Relaxed structures: amorphous Hf76Si17Al7 oxide

A learned potential made each cell by melting and quenching, and DFT then relaxed it at 0 K.

A cell of the glass, with its volume free (Al2Hf26O67Si6), relaxed in r2SCAN+rVV10:
101
Lattice="10.7777 0 0 0 10.7777 0 0 0 10.7777" pbc="T T T"
O 7.778 9.292 0.084
O 9.828 1.531 0.185
O 6.591 1.601 0.217
O 2.592 6.721 0.178
Hf 8.231 0.338 0.535
Hf 0.561 5.999 0.542
O 7.394 6.535 0.514
O 1.466 9.178 0.634
O 1.604 1.095 0.849
O 3.913 2.254 0.892
Hf 5.53 3.373 0.923
Si 3.205 0.839 1.065
Si 8.371 5.335 1.051
O 4.554 5.148 1.282
O 4.92 7.73 1.311
O 0.973 4.229 1.424
Hf 0.193 2.456 1.575
O 7.438 4.135 1.621
O 9.584 5.96 1.94
O 9.731 10.06 1.893
Hf 3.286 6.535 2.146
Hf 0.982 10.22 2.242
O 1.282 6.526 2.385
O 3.134 0.026 2.507
O 7.963 0.856 2.585
O 9.554 3.369 2.661
O 5.661 2.955 2.895
Hf 5.88 8.194 2.993
O 7.674 9.017 3.091
O 0.453 1.22 3.195
Si 8.697 10.232 3.158
Hf 7.75 2.813 3.374
Hf 0.04 5.154 3.53
O 6.387 6.473 3.692
O 3.373 5.319 3.821
O 3.849 7.859 3.759
O 1.456 9.171 3.752
O 5.368 9.96 3.951
O 0.697 3.565 4.447
Hf 3.2 9.806 4.448
Hf 4.669 3.858 4.461
O 9.391 10.438 4.581
O 3.255 2.534 4.726
O 6.658 1.456 4.849
O 6.914 4.114 4.781
O 9.253 5.585 4.806
O 1.036 6.343 4.975
Hf 0.147 1.825 5.143
O 8.953 2.408 5.102
Si 5.925 0.082 5.195
Hf 7.206 6.16 5.454
Hf 3.026 6.598 5.512
O 1.922 0.277 5.627
O 8.562 7.705 5.759
O 4.483 0.183 5.946
O 4.59 5.327 6.091
O 2.798 8.596 6.13
O 5.91 7.557 6.239
O 6.939 10.11 6.229
O 5.155 2.942 6.294
Hf 10.278 6.592 6.299
Hf 7.313 2.81 6.392
Hf 8.993 9.571 6.395
Hf 3.306 1.805 6.548
O 10.754 8.545 6.694
O 1.316 2.401 6.817
O 10.361 0.358 6.952
O 10.527 4.697 7.042
O 7.295 4.788 7.218
Hf 1.432 9.806 7.218
O 2.167 6.015 7.282
O 8.843 2.624 7.745
Hf 6.076 8.739 7.755
Hf 1.466 4.101 7.967
Hf 5.129 4.353 7.956
O 3.379 3.304 8.095
O 2.92 0.181 8.208
O 9.212 6.518 8.193
O 8.11 9.02 8.169
O 6.322 2.608 8.266
Hf 9.162 4.517 8.493
O 5.543 10.767 8.694
Hf 10.064 1.347 8.803
O 1.718 8.285 8.843
O 4.295 8.688 8.838
O 4.142 5.937 8.927
Al 2.507 6.657 9.05
O 6.513 7.249 9.052
O 8.225 0.639 9.236
O 0.083 3.163 9.157
O 0.25 10.234 9.208
Si 4.048 10.255 9.175
Al 6.587 1.27 9.252
O 1.167 5.461 9.462
Hf 8.372 7.758 9.739
O 5.935 4.489 9.961
Si 0.755 8.91 10.02
O 10.385 7.777 10.388
O 9.283 4.951 10.5
Hf 5.326 6.4 10.516
O 3.825 10.61 10.721

A cell of the glass, with its volume free (Al2Hf26O67Si6), relaxed in r2SCAN+rVV10:
101
Lattice="10.6895 0 0 0 10.6895 0 0 0 10.6895" pbc="T T T"
Hf 10.438 1.266 0.132
Si 3.15 0.905 0.327
Hf 7.681 2.859 0.396
O 7.688 9.319 0.383
Si 5.471 5.528 0.482
Hf 1.66 7.144 0.504
O 3.952 4.865 0.634
O 6.966 4.816 0.744
Hf 9.621 9.044 1.009
O 3.564 2.256 1.116
O 8.6 1.185 1.225
O 6.164 1.831 1.27
Hf 2.138 3.812 1.315
O 2.946 10.451 1.437
O 5.609 6.741 1.548
O 5.433 9.392 1.53
O 0.361 2.809 1.66
O 3.126 8.012 1.717
O 1.337 5.594 1.813
Hf 6.971 0.047 2.02
O 0.552 8.011 2.005
O 0.066 10.556 1.98
O 8.618 3.715 2.28
Al 7.517 5.16 2.516
O 8.879 6.529 2.555
O 8.526 9.293 2.737
Hf 4.823 2.39 2.764
Hf 1.808 9.541 2.849
Si 10.045 3.196 2.926
O 5.908 4.152 2.861
Hf 4.752 8.037 2.924
O 2.802 3.412 3.273
O 5.376 0.555 3.356
Hf 0.086 6.529 3.439
O 0.031 4.418 3.795
O 7.753 0.679 3.914
Hf 9.765 0.025 3.985
O 10.055 1.999 3.97
O 1.788 0.361 4.077
O 7.083 5.942 4.139
Hf 8.011 7.782 4.09
O 4.472 6.51 4.223
O 0.208 8.83 4.188
O 6.181 8.796 4.218
O 3.201 8.754 4.274
O 5.143 2.81 4.704
Hf 5.486 4.842 4.771
O 1.542 6.098 4.819
Hf 1.812 3.891 5.063
O 9.543 6.975 5.15
Hf 6.353 10.616 5.222
O 8.515 9.402 5.276
O 3.533 4.662 5.62
Hf 3.105 6.993 5.623
O 4.436 0.414 5.797
O 10.688 0.076 5.949
Hf 2.531 10.508 5.864
O 2.526 2.172 6.064
Hf 10.21 8.606 6.234
O 1.617 8.555 6.398
Hf 4.543 2.491 6.527
O 5.892 4.255 6.682
O 6.287 1.515 6.936
O 5.914 6.922 7.032
O 6.501 9.504 7.042
O 0.845 3.737 7.1
O 8.56 4.78 7.064
O 3.892 8.593 7.149
O 8.717 1.994 7.276
Al 9.891 0.641 7.407
O 2.965 6.239 7.49
Si 5.45 8.387 7.584
O 9.217 9.754 7.737
O 2.291 0.318 7.777
Hf 6.927 5.393 7.96
O 10.67 7.465 7.951
Si 7.303 1.925 8.108
O 3.771 3.286 8.245
Hf 9.808 3.719 8.15
Hf 1.963 2.206 8.27
Hf 2.069 7.903 8.353
O 0.043 1.639 8.57
O 8.151 7.337 8.764
O 7.098 3.315 8.971
Si 9.683 6.842 9.128
Hf 7.695 9.477 9.085
Hf 3.307 5.124 9.182
O 5.683 8.681 9.204
O 7.369 0.796 9.26
O 9.61 5.271 9.368
O 5.495 5.516 9.517
O 1.5 6.168 9.474
O 1.945 3.741 9.945
O 3.604 7.184 9.926
O 4.201 0.252 9.995
O 9.42 2.874 10.132
O 1.965 8.937 10.076
O 9.855 10.211 10.118
O 1.752 1.268 10.315
O 10.212 7.476 10.538
Hf 4.152 9.029 10.68

A cell of the glass, with its volume free (Al2Hf26O67Si6), relaxed in r2SCAN+rVV10:
101
Lattice="10.9307 0 0 0 10.9307 0 0 0 10.9307" pbc="T T T"
O 5.297 3.635 0.04
O 9.763 4.417 0.108
O 1.515 8.48 0.085
O 7.1 10.733 0.127
O 3.9 1.538 0.345
O 9.553 1.566 0.705
Hf 5.388 0.101 0.885
Hf 1.947 2.019 0.975
Hf 2.516 7.042 1.161
O 9.78 7.271 1.324
O 7.08 4.537 1.419
O 4.443 7.264 1.382
O 9.809 9.782 1.373
O 6.947 8.182 1.495
Hf 8.88 5.519 1.609
O 1.36 0.335 1.928
O 6.357 1.632 1.972
O 3.301 3.199 2.001
Hf 5.502 3.495 2.261
Si 5.425 8.164 2.306
Hf 10.202 0.531 2.396
O 5.086 9.756 2.387
O 1.593 5.872 2.541
O 2.113 8.412 2.711
O 0.866 2.795 2.779
Hf 8.812 8.479 2.886
O 9.642 4.552 3.155
O 8.062 6.525 3.239
O 8.446 10.621 3.329
Hf 2.439 4.24 3.548
O 4.553 4.778 3.476
Hf 1.94 10.193 3.664
Hf 7.282 1.515 3.811
O 9.379 1.895 3.767
O 7.146 3.528 3.773
O 5.48 7.522 3.768
O 10.438 7.973 3.821
Al 10.511 3.284 3.987
O 5.246 2.002 4.125
Hf 1.255 7.182 4.172
O 0.063 10.687 4.206
O 3.254 0.397 4.499
Hf 8.171 5.053 4.617
O 2.785 5.945 4.805
O 0.704 4.411 4.9
O 8.126 8.704 4.881
Hf 4.76 6.138 5.022
Si 3.981 1.709 5.063
O 2.921 2.951 5.074
O 2.101 8.839 5.158
Hf 9.256 10.557 5.438
O 7.409 0.653 5.674
O 9.381 3.729 5.742
O 6.589 5.477 5.751
O 9.164 6.413 6.034
O 0.844 6.93 6.311
Si 8.527 7.94 6.299
O 4.26 7.521 6.462
O 4.402 1.685 6.644
O 4.429 4.592 6.61
Hf 10.789 5.167 6.596
O 10.035 0.978 6.746
O 9.588 9.096 6.779
Hf 2.345 8.072 6.991
Al 6.088 4.466 7.126
O 7.002 2.958 7.192
O 1.542 1.995 7.289
Hf 2.892 3.416 7.252
O 7.247 7.801 7.258
Hf 6.142 0.886 7.489
Hf 8.953 2.521 7.616
O 5.402 10.027 7.696
O 1.566 4.861 7.831
O 1.767 9.843 7.814
Hf 5.445 8.134 8.054
Hf 0.656 0.571 8.241
O 10.068 4.16 8.223
O 7.963 0.647 8.373
O 6.233 5.241 8.658
O 3.367 8.071 8.764
O 10.136 1.71 9.242
O 3.39 3.187 9.167
O 5.534 1.597 9.285
O 10.776 6.75 9.459
O 10.508 10.039 9.532
Hf 0.687 4.985 9.702
O 8.266 2.977 9.791
Hf 2.579 9.674 9.807
O 1.792 0.639 9.978
O 5.901 7.928 9.959
Hf 8.766 0.042 10.093
Si 4.497 2.506 10.083
O 8.425 8.78 10.176
Hf 7.027 4.492 10.256
Si 9.863 2.797 10.542
Hf 10.409 8.318 10.617
O 0.678 3.051 10.701
O 4.22 9.923 10.695
O 2.163 5.626 10.768
O 7.811 6.323 10.756
Si 7.232 7.85 10.784

A cell of the glass, with its volume free (Al4Hf25O66Si5), relaxed in r2SCAN+rVV10:
100
Lattice="10.7449 0 0 0 10.7449 0 0 0 10.7449" pbc="T T T"
Hf 1.345 4.114 0.159
Al 7.268 7.613 0.273
Hf 9.684 9.018 0.294
O 3.672 7.912 0.426
O 8.931 7.241 0.531
O 10.403 0.388 0.71
O 2.215 0.58 0.812
O 8.062 2.633 0.9
O 0.82 8.637 0.917
O 3.036 3.101 0.998
O 5.407 1.562 1.309
Hf 1.928 7.066 1.27
O 5.938 7.166 1.291
O 5.602 4.212 1.47
O 0.685 5.477 1.534
O 0.236 2.976 1.709
O 3.996 9.997 1.694
O 3.732 5.963 1.783
Hf 3.609 1.21 2.125
Hf 9.526 1.583 2.142
O 8.959 9.444 2.436
Hf 6.623 2.778 2.54
O 7.606 0.836 2.589
Hf 4.595 8.188 2.551
O 6.246 9.231 2.99
O 2.537 7.704 3.051
Si 7.559 10.056 3.131
Hf 0.171 4.383 3.201
O 4.638 2.753 3.339
O 8.821 3.138 3.272
Hf 4.146 4.768 3.264
O 10.414 0.705 3.734
O 2.107 4.873 3.789
O 3.037 1.027 4.013
O 5.139 6.497 3.973
O 6.851 4.724 4.127
Hf 10.141 9.41 4.16
O 0.147 7.549 4.301
O 9.541 5.312 4.384
O 0.692 2.995 4.605
O 4.044 8.814 4.584
Al 8.377 4.023 4.704
O 1.287 9.777 4.663
O 8.077 10.055 4.69
O 6.636 2.166 4.762
Si 6.447 6.132 4.878
Hf 1.303 1.054 5.017
Hf 2.181 7.919 5.075
O 7.678 7.143 5.239
Hf 4.591 2.047 5.31
O 4.031 4.134 5.392
Hf 1.885 4.224 5.872
Hf 9.781 6.816 5.897
O 4.821 0.196 6.066
Si 4.376 9.393 6.094
O 2.668 2.189 6.229
O 2.707 6.215 6.21
O 9.756 9.15 6.199
O 8.436 3.5 6.367
O 0.215 5.277 6.415
O 6.01 5.736 6.436
Al 7.172 2.268 6.495
Al 8.18 9.976 6.455
O 2.859 9.153 6.699
O 5.453 8.422 6.775
O 0.885 0.462 6.917
O 5.58 2.849 7.041
O 0.767 7.553 6.979
O 7.606 0.72 7.17
O 0.407 3.043 7.351
Hf 4.603 4.635 7.46
O 8.693 6.213 7.55
Hf 6.811 7.244 7.665
O 2.649 4.236 7.849
Hf 9.787 4.388 7.946
O 7.642 9.057 7.867
Hf 0.803 9.357 7.85
Hf 1.85 1.915 8.086
Hf 2.091 6.388 8.303
O 4.157 6.413 8.502
O 2.118 8.287 9.136
O 10.121 9.166 9.138
O 3.515 1.983 9.218
O 8.574 3.491 9.215
Hf 6.918 10.537 9.168
O 1.56 0.059 9.321
O 0.455 5.118 9.254
O 5.198 4.404 9.472
O 4.937 10.126 9.536
O 6.433 1.881 9.617
O 6.486 6.893 9.59
O 8.607 0.821 9.735
O 0.801 2.346 9.953
Si 7.984 2.269 10.051
O 2.594 5.675 10.38
Hf 3.26 9.701 10.395
Hf 4.776 2.763 10.476
Si 0.944 0.871 10.626
Hf 4.746 6.092 10.633
O 7.515 9.345 10.673

A cell of the glass, with its volume free (Al2Hf26O67Si6), relaxed in r2SCAN+rVV10:
101
Lattice="10.8224 0 0 0 10.8224 0 0 0 10.8224" pbc="T T T"
O 8.299 7.068 0.234
O 4.359 8.502 0.236
Hf 1.633 2.928 0.404
O 0.034 4.561 0.377
Hf 6.255 7.277 0.378
O 8.791 0.577 0.534
Hf 7.961 2.365 0.48
Hf 10.515 10.539 0.476
Hf 2.322 8.15 0.687
Si 5.021 9.902 0.776
O 0.69 1.385 1.237
O 1.634 9.903 1.227
O 6.209 1.669 1.282
O 6.473 9.207 1.293
O 0.679 6.88 1.575
O 3.17 2.208 1.664
Si 0.458 5.275 1.749
O 5.586 6.402 1.892
O 9.936 9.465 2.072
O 4.347 10.532 2.108
O 8.694 3.206 2.155
O 1.645 4.262 2.173
O 3.031 7.764 2.427
Hf 2.265 0.427 2.616
Hf 10.011 7.73 2.839
O 10.028 5.358 2.85
O 5.067 3.242 3.031
Al 6.955 9.039 3.038
Hf 5.643 1.228 3.108
O 8.083 7.705 3.33
Si 9.049 4.11 3.413
Hf 4.38 6.943 3.537
Hf 3.005 3.271 3.578
O 7.132 10.646 3.667
O 1.381 1.961 3.821
O 3.45 5.174 3.934
O 3.798 1.236 4.027
O 5.786 8.28 4.08
O 1.658 10.135 4.085
O 7.774 4.743 4.197
O 6.854 2.073 4.542
O 10.709 8.011 4.581
O 9.798 3.419 4.696
Hf 5.882 3.91 4.731
O 5.61 5.87 4.988
Hf 7.254 7.07 5.256
O 3.28 7.216 5.347
O 1.696 3.979 5.444
O 10.077 0.468 5.533
Hf 0.45 9.631 5.494
O 4.078 9.974 5.55
Hf 7.826 0.495 5.577
Hf 0.542 2.349 5.586
O 4.131 3.218 5.577
O 8.095 9.026 5.886
Hf 3.122 5.291 6.019
Hf 4.002 0.975 6.129
O 8.774 6.14 6.137
Hf 8.63 4.195 6.425
Al 3.476 8.608 6.373
O 6.046 0.627 6.589
O 1.907 1.198 6.723
O 8.401 2.056 6.703
O 6.633 3.971 6.656
O 1.853 9.113 6.915
O 6.314 7.379 6.976
O 10.329 8.806 7.334
O 10.38 3.318 7.404
Si 8.718 8.99 7.407
O 1.82 6.099 7.506
O 4.249 4.9 7.755
O 8.267 10.528 7.8
O 3.95 7.891 7.921
O 3.988 0.168 8.027
Si 5.505 7.728 8.294
Hf 1.106 7.863 8.434
Hf 9.221 1.485 8.454
O 8.261 4.552 8.472
Hf 5.996 0.264 8.594
Hf 6.134 4.257 8.597
O 8.294 8.014 8.626
Hf 2.095 0.309 8.682
O 5.13 2.457 8.79
O 6.041 9.081 9.037
O 0.057 0.516 9.16
O 1.406 3.829 9.244
Hf 10.26 4.443 9.161
Hf 2.845 5.184 9.162
O 10.295 6.487 9.151
O 7.427 1.506 9.368
O 5.7 6.437 9.395
O 2.001 9.314 9.54
Si 9.261 7.566 9.85
O 2.703 1.611 10.035
O 9.546 2.801 10.016
O 2.085 6.782 10.029
O 10.359 8.707 10.204
O 5.039 0.243 10.478
O 6.427 3.731 10.575
O 3.548 4.114 10.712
Hf 4.708 2.422 10.79

A cell of the glass, with its volume free (Al2Hf26O67Si6), relaxed in r2SCAN+rVV10:
101
Lattice="10.7643 0 0 0 10.7643 0 0 0 10.7643" pbc="T T T"
Hf 2.619 10.651 0.105
O 3.53 4.787 0.438
O 9.539 9.238 0.353
Si 6.264 0.913 0.645
O 4.674 1.268 0.617
O 6.302 7.75 0.584
Al 7.766 8.806 0.668
O 9.784 1.973 0.943
O 1.229 3.849 0.905
O 1.247 9.365 1.024
O 8.446 4.216 1.069
Hf 5.084 6.152 1.178
Hf 3.456 2.942 1.314
O 10.723 6.772 1.267
O 6.785 10.25 1.344
Hf 10.513 10.744 1.407
O 7.087 2.028 1.492
Hf 1.754 5.651 1.609
Si 8.522 2.747 1.709
O 2.155 1.192 1.79
O 3.399 6.927 1.946
O 3.593 9.891 2.098
O 5.297 4.408 2.219
O 8.374 8.283 2.369
O 8.943 0.289 2.736
Si 3.165 0.472 2.871
O 2.672 3.927 2.952
O 4.212 1.713 3.051
O 5.619 6.867 3.131
Hf 9.882 7.007 3.058
O 8.854 2.86 3.301
O 0.42 0.192 3.408
O 8.697 5.574 3.393
Hf 4.171 8.302 3.375
Hf 7.498 9.832 3.361
O 0.831 5.768 3.49
O 5.58 9.714 3.92
Hf 5.42 5.042 4.118
O 2.289 8.153 4.149
O 2.86 0.184 4.451
Hf 9.601 1.282 4.535
O 10.346 8.348 4.625
Hf 1.745 4.314 4.691
O 5.602 3.175 4.788
O 7.754 0.438 4.91
O 0.023 3.295 4.946
Hf 8.957 4.278 4.866
O 3.632 5.516 4.897
Hf 1.132 9.751 4.86
Hf 4.245 1.85 5.074
O 7.704 8.639 5.136
O 7.098 5.28 5.412
O 4.533 8.038 5.476
O 8.451 2.545 5.881
Hf 2.721 7.094 5.926
O 0.016 0.322 6.011
O 5.356 0.554 5.997
O 2.768 2.86 5.996
O 9.674 5.933 6.003
Hf 6.019 9.387 6.025
Al 7.051 1.467 6.337
O 1.414 5.561 6.309
Hf 9.196 7.922 6.304
O 1.935 8.96 6.566
Si 7.254 5.645 6.983
O 7.41 7.25 7.284
O 6.145 2.568 7.413
O 7.278 10.71 7.386
O 9.845 9.161 7.588
O 5.85 5.267 7.684
O 8.398 4.774 7.752
Hf 10.631 5.124 7.785
O 2.845 0.439 7.947
O 3.142 7.092 7.911
O 5.281 8.859 7.852
Hf 2.573 2.42 8.056
Hf 0.164 0.002 8.154
O 0.629 2.045 8.187
Hf 3.275 9.215 8.198
Si 5.674 3.74 8.359
O 4.064 3.788 8.55
O 1.606 4.308 8.663
O 10.575 6.786 8.692
Si 7.721 10.755 8.945
O 9.211 0.594 8.978
Hf 6.297 7.635 9.234
O 1.38 9.317 9.18
Hf 3.086 5.594 9.286
O 9.983 4.007 9.449
O 7.487 9.272 9.621
O 6.411 3.816 9.789
O 6.767 0.925 9.866
O 4.859 6.407 9.876
O 7.921 6.584 9.857
Hf 8.18 4.691 9.956
O 3.879 9.402 10.059
O 2.596 2.148 10.185
Hf 0.471 2.677 10.276
O 0.64 0.602 10.372
Hf 0.323 7.983 10.355
O 1.871 6.642 10.482
